Relaxed crystal structures

BiGaTeO6 (P312), relaxed in PBE0:
{"group": "P312", "cell": {"a": 5.152, "c": 5.013}, "sites": [["Bi", "1a", 0, 0, 0], ["Ga", "1d", "1/3", "2/3", 0.5], ["Te", "1f", "2/3", "1/3", 0.5], ["O", "6l", 0.3739, 0.009, 0.2868]]}
